Relaxed structures from a DFT study of Ru at the Σ13 (431)[-111] symmetric tilt grain boundary in fcc Cu

They can include metastable forms and reference structures, such as a clean host or a free molecule. Learned potentials proposed many of the starting structures, and made any amorphous part.

A periodic cell (203 Cu and 1 Ru atoms, net moment 0.5 μB), relaxed in r2SCAN with the first 30 atoms held:
204
Lattice="8.2576 5.2632 0 -2.0644 10.5264 0 0 0 24.3957" pbc="T T T"
Cu -0.011 1.46 0
Cu 4.099 2.841 0
Cu 1.796 4.2 0
Cu 4.048 5.269 0
Cu 2.053 6.723 0
Cu -0.03 8.105 0
Cu 6.164 8.105 0
Cu 3.86 9.463 0
Cu -0.081 10.531 0
Cu 6.112 10.532 0
Cu 4.118 11.986 0
Cu 5.925 14.727 0
Cu 0.014 5.767 1.167
Cu 6.208 5.767 1.167
Cu 2.079 11.029 1.167
Cu 2.089 2.034 1.319
Cu 4.154 7.297 1.319
Cu 6.218 12.56 1.319
Cu -0.046 3.351 1.593
Cu 2.018 8.614 1.593
Cu 4.084 13.877 1.593
Cu -0.046 3.351 22.803
Cu 2.018 8.614 22.803
Cu 4.084 13.877 22.803
Cu 2.089 2.034 23.076
Cu 4.154 7.297 23.076
Cu 6.218 12.56 23.076
Cu 0.014 5.767 23.229
Cu 6.208 5.767 23.229
Cu 2.079 11.029 23.229
Cu 4.132 4.706 2.215
Cu 0.003 9.971 2.214
Cu 6.196 9.971 2.215
Cu 0.051 0.904 2.392
Cu 2.116 6.168 2.392
Cu 4.179 11.431 2.392
Cu 0.012 7.604 2.752
Cu 6.204 7.605 2.75
Cu 2.077 12.867 2.753
Cu 2.032 3.761 3.07
Cu 4.095 9.024 3.07
Cu 6.159 14.287 3.066
Cu 0.018 5.154 3.514
Cu 6.211 5.154 3.514
Cu 2.082 10.417 3.515
Cu 2.085 1.344 3.805
Cu 4.149 6.605 3.805
Cu 6.212 11.868 3.806
Cu 0.001 2.735 4.134
Cu 2.065 7.999 4.136
Cu 4.129 13.26 4.138
Cu 4.117 4.14 4.566
Cu -0.011 9.404 4.563
Cu 6.181 9.402 4.566
Cu 0.014 0.311 4.862
Cu 2.077 5.575 4.862
Cu 4.142 10.837 4.864
Cu 0.011 6.991 5.212
Cu 6.206 6.993 5.212
Cu 2.077 12.254 5.215
Cu 2.055 3.142 5.568
Cu 4.119 8.406 5.57
Cu 6.184 13.669 5.563
Cu -0.002 4.547 5.934
Cu 6.191 4.546 5.932
Cu 2.065 9.813 5.934
Cu 4.131 5.987 6.261
Cu 6.194 11.248 6.263
Cu 0.004 11.25 6.261
Cu 0.01 2.131 6.627
Cu 2.072 7.395 6.627
Cu 4.14 12.653 6.637
Cu 4.117 3.54 6.983
Cu -0.008 8.81 6.98
Cu 6.18 8.808 6.987
Cu 2.052 4.961 7.332
Cu 4.117 10.226 7.342
Cu 6.184 15.489 7.33
Cu 0.01 6.392 7.632
Cu 6.205 6.394 7.628
Cu 2.079 11.656 7.641
Cu 6.196 13.065 8.046
Cu 2.064 2.536 8.058
Cu 4.128 7.802 8.063
Cu -0.021 3.93 8.393
Cu 2.05 9.198 8.393
Cu 4.108 14.457 8.382
Cu 4.113 5.376 8.68
Cu -0.01 10.645 8.687
Cu 6.179 10.643 8.682
Cu 0.034 1.507 9.123
Cu 2.099 6.772 9.118
Cu 4.171 12.037 9.16
Cu 4.113 2.931 9.437
Cu -0.012 8.194 9.432
Cu 6.181 8.191 9.442
Cu 2.011 4.364 9.802
Cu 4.077 9.632 9.819
Cu 6.14 14.891 9.793
Cu 0.004 5.83 9.991
Cu 6.192 5.823 9.981
Cu 2.072 11.096 10.003
Cu 2.107 1.914 10.594
Cu 4.171 7.17 10.592
Cu 6.239 12.452 10.584
Cu -0.029 3.239 10.869
Cu 2.023 8.487 10.869
Cu 4.091 13.802 10.863
Cu 4.101 4.759 11.031
Cu -0.039 10.021 11.03
Cu 6.179 10.031 11.029
Cu 0.253 1.063 12.162
Cu 2.058 3.798 12.196
Cu 0.074 5.258 12.206
Cu 6.246 5.284 12.206
Cu 2.325 6.322 12.168
Cu 0.012 7.687 12.186
Cu 6.214 7.7 12.183
Cu 4.112 9.035 12.196
Cu 2.092 10.493 12.206
Ru 4.362 11.593 12.174
Cu 2.081 12.948 12.188
Cu 6.176 14.328 12.197
Cu 4.089 4.75 13.366
Cu -0.05 10.01 13.367
Cu 6.166 10.021 13.368
Cu -0.04 3.221 13.516
Cu 2.016 8.471 13.519
Cu 4.083 13.786 13.525
Cu 2.094 1.903 13.785
Cu 4.162 7.159 13.788
Cu 6.228 12.441 13.796
Cu -0.015 5.821 14.417
Cu 6.175 5.812 14.428
Cu 2.053 11.086 14.406
Cu 1.994 4.354 14.589
Cu 4.061 9.62 14.574
Cu 6.125 14.88 14.6
Cu 4.101 2.922 14.956
Cu -0.023 8.184 14.961
Cu 6.17 8.182 14.95
Cu 4.159 12.026 15.231
Cu 0.022 1.498 15.271
Cu 2.088 6.762 15.274
Cu 4.097 5.367 15.715
Cu -0.025 10.635 15.709
Cu 6.163 10.634 15.714
Cu -0.035 3.919 16.001
Cu 2.036 9.186 16.002
Cu 4.095 14.445 16.014
Cu 2.053 2.527 16.332
Cu 4.118 7.793 16.326
Cu 6.185 13.055 16.344
Cu 0 6.384 16.766
Cu 6.194 6.387 16.771
Cu 2.069 11.649 16.758
Cu 2.039 4.951 17.063
Cu 4.105 10.217 17.053
Cu 6.172 15.48 17.065
Cu 4.106 3.533 17.414
Cu -0.019 8.802 17.417
Cu 6.169 8.801 17.409
Cu 0.003 2.124 17.767
Cu 2.064 7.387 17.767
Cu 4.132 12.645 17.756
Cu 4.122 5.981 18.133
Cu -0.003 11.243 18.134
Cu 6.186 11.242 18.132
Cu -0.011 4.54 18.462
Cu 6.183 4.538 18.465
Cu 2.056 9.805 18.462
Cu 2.048 3.135 18.827
Cu 4.111 8.398 18.823
Cu 6.176 13.661 18.831
Cu 0.004 6.984 19.183
Cu 6.2 6.986 19.183
Cu 2.072 12.247 19.181
Cu 0.008 0.306 19.533
Cu 2.071 5.569 19.533
Cu 4.136 10.832 19.53
Cu 4.111 4.135 19.831
Cu -0.017 9.398 19.833
Cu 6.175 9.398 19.831
Cu -0.003 2.729 20.261
Cu 2.061 7.992 20.259
Cu 4.125 13.254 20.259
Cu 2.081 1.338 20.591
Cu 4.146 6.6 20.59
Cu 6.208 11.862 20.59
Cu 0.013 5.149 20.882
Cu 6.207 5.15 20.882
Cu 2.079 10.413 20.881
Cu 2.027 3.758 21.325
Cu 4.092 9.02 21.323
Cu 6.156 14.284 21.328
Cu 0.009 7.6 21.643
Cu 6.203 7.6 21.643
Cu 2.075 12.863 21.642
Cu 0.05 0.901 22.005
Cu 2.115 6.163 22.005
Cu 4.178 11.425 22.006
Cu 4.129 4.702 22.182
Cu 0 9.966 22.183
Cu 6.193 9.964 22.183

A periodic cell (203 Cu and 1 Ru atoms, net moment 0.8 μB), relaxed in r2SCAN with the first 30 atoms held:
204
Lattice="8.2576 5.2632 0 -2.0644 10.5264 0 0 0 24.3957" pbc="T T T"
Cu -0.011 1.46 0
Cu 4.099 2.841 0
Cu 1.796 4.2 0
Cu 4.048 5.269 0
Cu 2.053 6.723 0
Cu -0.03 8.105 0
Cu 6.164 8.105 0
Cu 3.86 9.463 0
Cu -0.081 10.531 0
Cu 6.112 10.532 0
Cu 4.118 11.986 0
Cu 5.925 14.727 0
Cu 0.014 5.767 1.167
Cu 6.208 5.767 1.167
Cu 2.079 11.029 1.167
Cu 2.089 2.034 1.319
Cu 4.154 7.297 1.319
Cu 6.218 12.56 1.319
Cu -0.046 3.351 1.593
Cu 2.018 8.614 1.593
Cu 4.084 13.877 1.593
Cu -0.046 3.351 22.803
Cu 2.018 8.614 22.803
Cu 4.084 13.877 22.803
Cu 2.089 2.034 23.076
Cu 4.154 7.297 23.076
Cu 6.218 12.56 23.076
Cu 0.014 5.767 23.229
Cu 6.208 5.767 23.229
Cu 2.079 11.029 23.229
Cu 4.131 4.705 2.213
Cu 0.003 9.968 2.214
Cu 6.196 9.969 2.213
Cu 0.051 0.903 2.392
Cu 2.116 6.167 2.392
Cu 4.18 11.432 2.394
Cu 0.013 7.603 2.752
Cu 6.206 7.603 2.751
Cu 2.077 12.865 2.754
Cu 2.032 3.76 3.068
Cu 4.095 9.025 3.069
Cu 6.16 14.285 3.07
Cu 0.019 5.153 3.513
Cu 6.212 5.151 3.515
Cu 2.084 10.417 3.516
Cu 2.085 1.34 3.804
Cu 4.149 6.605 3.801
Cu 6.213 11.867 3.804
Cu 0.003 2.733 4.135
Cu 2.068 7.998 4.136
Cu 4.131 13.259 4.141
Cu 4.119 4.139 4.565
Cu -0.008 9.401 4.566
Cu 6.183 9.402 4.563
Cu 0.015 0.307 4.863
Cu 2.079 5.571 4.861
Cu 4.143 10.835 4.866
Cu 0.013 6.99 5.21
Cu 6.207 6.988 5.209
Cu 2.079 12.252 5.217
Cu 2.06 3.139 5.565
Cu 4.124 8.405 5.567
Cu 6.187 13.664 5.57
Cu 0.001 4.546 5.932
Cu 6.194 4.545 5.936
Cu 2.065 9.812 5.937
Cu 4.134 5.984 6.257
Cu 0.007 11.247 6.261
Cu 6.198 11.246 6.261
Cu 0.013 2.127 6.621
Cu 2.076 7.393 6.619
Cu 4.14 12.653 6.632
Cu 4.125 3.537 6.989
Cu -0.008 8.805 6.987
Cu 6.188 8.805 6.983
Cu 2.059 4.954 7.326
Cu 4.12 10.222 7.338
Cu 6.185 15.483 7.332
Cu 0.014 6.389 7.628
Cu 6.209 6.391 7.63
Cu 2.082 11.652 7.647
Cu 4.131 7.8 8.049
Cu 2.069 2.536 8.052
Cu 6.193 13.057 8.062
Cu -0.011 3.927 8.39
Cu 2.049 9.197 8.399
Cu 4.119 14.453 8.398
Cu 4.123 5.376 8.678
Cu -0.008 10.645 8.683
Cu 6.183 10.639 8.685
Cu 0.035 1.509 9.113
Cu 2.101 6.76 9.095
Cu 4.167 12.029 9.131
Cu -0.009 8.189 9.438
Cu 6.184 8.19 9.437
Cu 4.123 2.926 9.455
Cu 2.026 4.369 9.801
Cu 4.079 9.624 9.813
Cu 6.16 14.893 9.806
Cu 0.013 5.823 9.987
Cu 6.207 5.823 9.99
Cu 2.071 11.097 10.023
Cu 2.09 1.917 10.578
Cu 4.181 7.163 10.567
Cu 6.251 12.435 10.605
Cu -0.026 3.239 10.866
Cu 2.044 8.441 10.858
Cu 4.125 13.757 10.876
Cu 4.128 4.761 11.031
Cu 0.006 10.022 11.032
Cu 6.188 10.016 11.031
Cu 0.272 1.061 12.163
Cu 2.055 3.8 12.197
Cu 6.291 5.249 12.206
Cu 0.07 5.26 12.206
Cu 2.345 6.301 12.163
Cu 0.036 7.681 12.185
Cu 6.234 7.665 12.184
Cu 4.164 9.006 12.196
Cu 2.186 10.398 12.207
Cu 4.403 11.551 12.17
Ru 2.081 12.88 12.193
Cu 6.223 14.33 12.197
Cu 4.116 4.757 13.366
Cu -0.004 10.014 13.366
Cu 6.175 10.008 13.365
Cu -0.037 3.223 13.52
Cu 2.034 8.421 13.527
Cu 4.118 13.744 13.514
Cu 2.076 1.908 13.805
Cu 4.169 7.155 13.816
Cu 6.241 12.425 13.777
Cu -0.005 5.816 14.42
Cu 6.19 5.817 14.418
Cu 2.054 11.096 14.383
Cu 2.009 4.36 14.592
Cu 4.061 9.616 14.577
Cu 6.146 14.885 14.587
Cu 4.111 2.922 14.937
Cu -0.02 8.182 14.954
Cu 6.172 8.184 14.957
Cu 0.024 1.502 15.282
Cu 2.089 6.753 15.3
Cu 4.156 12.023 15.262
Cu 4.108 5.37 15.719
Cu -0.023 10.639 15.712
Cu 6.167 10.632 15.71
Cu -0.024 3.919 16.005
Cu 2.036 9.19 15.992
Cu 4.107 14.445 15.999
Cu 2.06 2.53 16.34
Cu 4.12 7.795 16.342
Cu 6.183 13.05 16.329
Cu 0.003 6.383 16.77
Cu 6.198 6.386 16.77
Cu 2.072 11.648 16.75
Cu 2.046 4.947 17.07
Cu 4.108 10.216 17.055
Cu 6.174 15.475 17.064
Cu 4.115 3.534 17.407
Cu -0.019 8.799 17.408
Cu 6.178 8.8 17.414
Cu 0.006 2.122 17.774
Cu 2.068 7.389 17.775
Cu 4.133 12.648 17.762
Cu 4.125 5.98 18.138
Cu 0 11.242 18.133
Cu 6.189 11.241 18.134
Cu -0.008 4.54 18.465
Cu 6.185 4.539 18.461
Cu 2.057 9.806 18.457
Cu 2.053 3.134 18.83
Cu 4.117 8.4 18.827
Cu 6.18 13.658 18.825
Cu 0.007 6.985 19.185
Cu 6.202 6.984 19.187
Cu 2.073 12.247 19.178
Cu 0.01 0.303 19.532
Cu 2.073 5.568 19.534
Cu 4.138 10.832 19.528
Cu 4.113 4.135 19.832
Cu -0.014 9.398 19.83
Cu 6.178 9.398 19.834
Cu -0.001 2.729 20.262
Cu 2.063 7.994 20.259
Cu 4.127 13.255 20.256
Cu 2.082 1.335 20.591
Cu 4.144 6.601 20.593
Cu 6.209 11.862 20.592
Cu 0.015 5.149 20.884
Cu 6.208 5.148 20.882
Cu 2.08 10.414 20.88
Cu 2.029 3.757 21.327
Cu 4.092 9.022 21.326
Cu 6.157 14.283 21.325
Cu 0.01 7.599 21.642
Cu 6.204 7.599 21.643
Cu 2.075 12.863 21.64
Cu 0.05 0.9 22.005
Cu 2.114 6.164 22.005
Cu 4.178 11.428 22.003
Cu 4.129 4.702 22.184
Cu 0 9.964 22.182
Cu 6.192 9.964 22.184

A periodic cell (204 Cu and 1 Ru atoms, net moment 0.5 μB), relaxed in r2SCAN with the first 30 atoms held:
205
Lattice="8.2576 5.2632 0 -2.0644 10.5264 0 0 0 24.3957" pbc="T T T"
Cu -0.011 1.46 0
Cu 4.099 2.841 0
Cu 1.796 4.2 0
Cu 4.048 5.269 0
Cu 2.053 6.723 0
Cu -0.03 8.105 0
Cu 6.164 8.105 0
Cu 3.86 9.463 0
Cu -0.081 10.531 0
Cu 6.112 10.532 0
Cu 4.118 11.986 0
Cu 5.925 14.727 0
Cu 0.014 5.767 1.167
Cu 6.208 5.767 1.167
Cu 2.079 11.029 1.167
Cu 2.089 2.034 1.319
Cu 4.154 7.297 1.319
Cu 6.218 12.56 1.319
Cu -0.046 3.351 1.593
Cu 2.018 8.614 1.593
Cu 4.084 13.877 1.593
Cu -0.046 3.351 22.803
Cu 2.018 8.614 22.803
Cu 4.084 13.877 22.803
Cu 2.089 2.034 23.076
Cu 4.154 7.297 23.076
Cu 6.218 12.56 23.076
Cu 0.014 5.767 23.229
Cu 6.208 5.767 23.229
Cu 2.079 11.029 23.229
Cu 4.133 4.702 2.207
Cu 0.003 9.968 2.203
Cu 6.2 9.967 2.21
Cu 0.053 0.908 2.383
Cu 2.118 6.16 2.384
Cu 4.184 11.421 2.375
Cu 0.015 7.603 2.741
Cu 6.21 7.605 2.747
Cu 2.077 12.864 2.733
Cu 6.165 14.294 3.047
Cu 2.035 3.759 3.061
Cu 4.1 9.018 3.056
Cu 0.023 5.154 3.508
Cu 6.216 5.158 3.501
Cu 2.085 10.407 3.494
Cu 2.088 1.342 3.786
Cu 4.154 6.596 3.791
Cu 6.218 11.868 3.791
Cu 0.01 2.739 4.13
Cu 2.072 7.985 4.117
Cu 4.136 13.264 4.093
Cu -0.004 9.401 4.541
Cu 4.126 4.127 4.55
Cu 6.192 9.404 4.558
Cu 0.022 0.317 4.84
Cu 4.149 10.827 4.825
Cu 2.087 5.561 4.851
Cu 0.019 6.988 5.197
Cu 6.217 6.994 5.2
Cu 2.079 12.245 5.173
Cu 4.132 8.386 5.539
Cu 6.2 13.677 5.53
Cu 2.07 3.137 5.56
Cu 0.012 4.55 5.927
Cu 6.206 4.556 5.9
Cu 2.068 9.795 5.894
Cu 4.147 5.96 6.24
Cu 0.008 11.247 6.231
Cu 6.206 11.253 6.247
Cu 4.146 12.67 6.523
Cu 0.027 2.138 6.614
Cu 2.086 7.372 6.596
Cu 4.138 3.524 6.976
Cu 0.004 8.805 6.951
Cu 6.2 8.811 6.976
Cu 2.074 4.947 7.325
Cu 4.126 10.2 7.261
Cu 6.201 15.5 7.295
Cu 0.029 6.389 7.623
Cu 6.23 6.395 7.613
Cu 2.067 11.636 7.576
Cu 4.151 7.754 8
Cu 6.221 13.085 8.001
Cu 2.084 2.528 8.053
Cu 6.204 3.961 8.332
Cu 2.06 9.166 8.336
Cu -0.001 3.934 8.387
Cu 4.139 5.36 8.672
Cu -0.008 10.636 8.654
Cu 6.183 10.657 8.673
Cu 4.145 12.084 8.872
Cu 0.057 1.516 9.112
Cu 2.136 6.757 9.106
Cu 0.03 8.195 9.403
Cu 6.21 8.18 9.422
Cu 4.141 2.907 9.451
Cu 4.105 9.523 9.681
Cu 2.038 4.351 9.794
Cu 6.179 14.907 9.765
Cu 2.042 11.038 9.935
Cu 0.038 5.828 9.986
Cu 6.221 5.825 9.976
Cu 6.298 12.483 10.523
Cu 2.125 1.899 10.612
Cu 4.205 7.175 10.603
Cu 4.159 13.847 10.787
Cu -0.005 3.238 10.867
Cu 2.058 8.47 10.856
Cu 4.12 4.772 11.024
Cu -0.027 10.001 11.021
Cu 6.213 10.018 11.015
Cu 4.155 11.442 11.091
Cu 0.26 1.062 12.158
Cu 2.082 3.805 12.197
Cu 0.085 5.258 12.206
Cu 6.256 5.281 12.205
Cu 2.346 6.321 12.168
Cu 0.04 7.685 12.185
Cu 6.232 7.705 12.183
Cu 4.147 9.105 12.195
Cu 2.077 10.467 12.201
Ru 2.175 12.934 12.191
Cu 6.198 14.336 12.197
Cu 4.147 11.431 13.315
Cu 4.11 4.766 13.373
Cu -0.034 9.991 13.374
Cu 6.207 10.007 13.383
Cu -0.014 3.218 13.517
Cu 2.051 8.454 13.529
Cu 4.154 13.838 13.607
Cu 2.113 1.886 13.766
Cu 4.2 7.165 13.776
Cu 6.296 12.476 13.861
Cu 0.026 5.82 14.421
Cu 6.207 5.815 14.432
Cu 2.032 11.03 14.466
Cu 2.024 4.339 14.599
Cu 6.169 14.896 14.631
Cu 4.094 9.508 14.711
Cu 4.131 2.898 14.939
Cu 0.024 8.187 14.992
Cu 6.202 8.17 14.972
Cu 0.05 1.507 15.283
Cu 2.129 6.749 15.286
Cu 4.136 12.079 15.528
Cu 4.127 5.351 15.724
Cu -0.019 10.628 15.74
Cu 6.17 10.649 15.721
Cu -0.012 3.925 16.007
Cu 6.194 3.953 16.068
Cu 2.052 9.157 16.058
Cu 2.077 2.52 16.338
Cu 4.144 7.745 16.393
Cu 6.215 13.077 16.392
Cu 0.022 6.383 16.776
Cu 6.222 6.388 16.786
Cu 2.059 11.629 16.82
Cu 2.063 4.939 17.07
Cu 4.117 10.193 17.133
Cu 6.193 15.492 17.101
Cu 4.129 3.517 17.419
Cu -0.003 8.799 17.445
Cu 6.193 8.805 17.42
Cu 0.022 2.132 17.781
Cu 2.081 7.366 17.798
Cu 4.141 12.664 17.874
Cu 6.2 11.247 18.148
Cu 4.141 5.954 18.155
Cu 0.003 11.241 18.163
Cu 0.005 4.544 18.469
Cu 6.2 4.55 18.498
Cu 2.062 9.789 18.502
Cu 2.065 3.131 18.835
Cu 4.128 8.38 18.856
Cu 6.195 13.671 18.866
Cu 0.016 6.982 19.198
Cu 6.213 6.989 19.195
Cu 2.075 12.239 19.221
Cu 2.083 5.557 19.544
Cu 0.018 0.313 19.556
Cu 4.145 10.823 19.569
Cu 4.122 4.123 19.846
Cu 6.188 9.399 19.839
Cu -0.008 9.397 19.855
Cu 0.007 2.734 20.267
Cu 2.069 7.981 20.279
Cu 4.134 13.258 20.304
Cu 2.085 1.337 20.609
Cu 4.151 6.591 20.605
Cu 6.215 11.864 20.605
Cu 0.021 5.15 20.888
Cu 6.213 5.154 20.896
Cu 2.082 10.404 20.902
Cu 2.033 3.756 21.334
Cu 4.098 9.015 21.339
Cu 6.162 14.291 21.348
Cu 6.208 7.601 21.648
Cu 0.013 7.6 21.653
Cu 2.076 12.861 21.662
Cu 0.052 0.905 22.014
Cu 2.117 6.157 22.014
Cu 4.183 11.418 22.022
Cu 4.13 4.699 22.19
Cu 0 9.964 22.193
Cu 6.198 9.963 22.187

A periodic cell (203 Cu and 1 Ru atoms, net moment 0.7 μB), relaxed in r2SCAN with the first 30 atoms held:
204
Lattice="8.2576 5.2632 0 -2.0644 10.5264 0 0 0 24.3957" pbc="T T T"
Cu -0.011 1.46 0
Cu 4.099 2.841 0
Cu 1.796 4.2 0
Cu 4.048 5.269 0
Cu 2.053 6.723 0
Cu -0.03 8.105 0
Cu 6.164 8.105 0
Cu 3.86 9.463 0
Cu -0.081 10.531 0
Cu 6.112 10.532 0
Cu 4.118 11.986 0
Cu 5.925 14.727 0
Cu 0.014 5.767 1.167
Cu 6.208 5.767 1.167
Cu 2.079 11.029 1.167
Cu 2.089 2.034 1.319
Cu 4.154 7.297 1.319
Cu 6.218 12.56 1.319
Cu -0.046 3.351 1.593
Cu 2.018 8.614 1.593
Cu 4.084 13.877 1.593
Cu -0.046 3.351 22.803
Cu 2.018 8.614 22.803
Cu 4.084 13.877 22.803
Cu 2.089 2.034 23.076
Cu 4.154 7.297 23.076
Cu 6.218 12.56 23.076
Cu 0.014 5.767 23.229
Cu 6.208 5.767 23.229
Cu 2.079 11.029 23.229
Cu 4.126 4.691 2.209
Cu -0.002 9.957 2.209
Cu 6.19 9.957 2.21
Cu 0.049 0.894 2.39
Cu 2.114 6.156 2.39
Cu 4.178 11.419 2.389
Cu 0.013 7.592 2.753
Cu 6.206 7.593 2.755
Cu 2.075 12.854 2.757
Cu 2.029 3.746 3.076
Cu 4.093 9.01 3.073
Cu 6.158 14.275 3.073
Cu 0.013 5.135 3.512
Cu 6.207 5.136 3.512
Cu 2.078 10.399 3.511
Cu 4.147 6.586 3.801
Cu 0.017 11.85 3.803
Cu 6.21 11.852 3.8
Cu 0.001 2.716 4.138
Cu 2.065 7.978 4.136
Cu 4.128 13.242 4.135
Cu 4.114 4.118 4.563
Cu -0.017 9.383 4.561
Cu 6.178 9.383 4.563
Cu 0.01 0.29 4.862
Cu 2.073 5.547 4.862
Cu 4.139 10.815 4.861
Cu 0.009 6.967 5.206
Cu 6.204 6.968 5.209
Cu 2.072 12.229 5.212
Cu 2.055 3.11 5.58
Cu 4.119 8.378 5.57
Cu 6.179 13.644 5.57
Cu -0.005 4.517 5.932
Cu 6.188 4.521 5.931
Cu 2.057 9.782 5.929
Cu 4.129 5.956 6.258
Cu -0.001 11.218 6.266
Cu 6.193 11.222 6.257
Cu 0.009 2.1 6.629
Cu 2.073 7.357 6.62
Cu 4.134 12.626 6.626
Cu 4.114 3.511 6.985
Cu -0.017 8.774 6.979
Cu 6.179 8.774 6.985
Cu 2.046 4.924 7.333
Cu 4.112 10.191 7.329
Cu 6.178 15.462 7.333
Cu 0.013 6.357 7.62
Cu 6.207 6.364 7.626
Cu 2.075 11.623 7.621
Cu 2.064 2.485 8.087
Cu 4.129 7.752 8.058
Cu 6.191 13.027 8.055
Cu -0.027 3.884 8.385
Cu 2.041 9.137 8.373
Cu 4.104 14.418 8.383
Cu 4.099 5.342 8.679
Cu -0.027 10.599 8.696
Cu 6.173 10.609 8.677
Cu 2.098 6.737 9.14
Cu 4.175 12.002 9.135
Cu 0.03 1.478 9.155
Cu -0.015 8.134 9.43
Cu 4.126 2.885 9.452
Cu 6.179 8.157 9.452
Cu 2 4.316 9.789
Cu 4.079 9.569 9.774
Cu 6.12 14.844 9.79
Cu 2.084 11.01 9.938
Cu -0.015 5.773 9.959
Cu 6.165 5.788 9.963
Cu 4.161 7.165 10.649
Cu 6.245 12.421 10.639
Ru 2.129 1.857 10.743
Cu -0.05 3.23 10.903
Cu 2.023 8.492 10.893
Cu 4.094 13.748 10.881
Cu 4.075 4.753 11.026
Cu -0.065 9.919 11.033
Cu 6.131 10.013 11.029
Cu 2.042 3.908 12.221
Cu 0.017 5.295 12.183
Cu 6.2 5.276 12.183
Cu 6.189 7.715 12.233
Cu 4.086 9.124 12.194
Cu 2.043 10.608 12.172
Cu 6.156 14.339 12.206
Cu 0.179 1.06 12.317
Cu 2.292 6.383 12.312
Cu 0.012 7.704 12.259
Cu 4.359 11.622 12.283
Cu 2.104 13.032 12.262
Cu 4.087 4.825 13.379
Cu -0.056 10.066 13.366
Cu 6.154 10.057 13.366
Cu -0.037 3.28 13.532
Cu 2.025 8.583 13.532
Cu 4.102 13.812 13.549
Cu 2.117 1.954 13.733
Cu 4.171 7.235 13.804
Cu 6.232 12.469 13.815
Cu 0.004 5.848 14.403
Cu 6.202 5.864 14.396
Cu 2.062 11.122 14.405
Cu 2.01 4.394 14.616
Cu 4.074 9.663 14.6
Cu 6.137 14.916 14.607
Cu 4.114 2.964 14.957
Cu -0.017 8.223 14.953
Cu 6.181 8.225 14.96
Cu 0.044 1.534 15.257
Cu 2.1 6.807 15.259
Cu 4.158 12.064 15.275
Cu 4.118 5.413 15.721
Cu -0.014 10.672 15.712
Cu 6.178 10.669 15.717
Cu -0.021 3.951 16.01
Cu 6.171 3.96 16.014
Cu 2.042 9.223 16.007
Cu 2.065 2.555 16.327
Cu 4.128 7.827 16.342
Cu 6.187 13.085 16.346
Cu 0.013 6.417 16.758
Cu 6.21 6.417 16.76
Cu 2.078 11.68 16.762
Cu 2.054 4.983 17.068
Cu 4.118 10.247 17.07
Cu 6.183 15.509 17.068
Cu 4.115 3.564 17.416
Cu -0.014 8.828 17.414
Cu 6.181 8.828 17.417
Cu 0.013 2.148 17.765
Cu 2.075 7.414 17.765
Cu 4.137 12.676 17.774
Cu 4.134 6.006 18.138
Cu 0.005 11.268 18.135
Cu 6.197 11.268 18.138
Cu -0.001 4.566 18.459
Cu 6.191 4.566 18.464
Cu 2.061 9.829 18.46
Cu 2.054 3.156 18.828
Cu 4.119 8.42 18.833
Cu 6.184 13.683 18.833
Cu 0.014 7.006 19.181
Cu 6.208 7.007 19.182
Cu 2.076 12.269 19.184
Cu 0.015 0.325 19.533
Cu 2.078 5.59 19.532
Cu 4.142 10.851 19.536
Cu 4.116 4.154 19.834
Cu -0.012 9.417 19.833
Cu 6.182 9.417 19.834
Cu 0.002 2.747 20.259
Cu 2.065 8.01 20.26
Cu 4.129 13.273 20.264
Cu 2.084 1.352 20.593
Cu 4.15 6.615 20.593
Cu 6.213 11.878 20.593
Cu 0.02 5.164 20.879
Cu 6.212 5.165 20.88
Cu 2.083 10.426 20.88
Cu 2.03 3.77 21.329
Cu 4.095 9.032 21.331
Cu 6.159 14.296 21.331
Cu 0.01 7.61 21.644
Cu 6.205 7.61 21.645
Cu 2.075 12.872 21.645
Cu 0.051 0.911 22.002
Cu 2.116 6.174 22.003
Cu 4.18 11.436 22.005
Cu 4.134 4.712 22.182
Cu 0.004 9.976 22.182
Cu 6.199 9.976 22.182
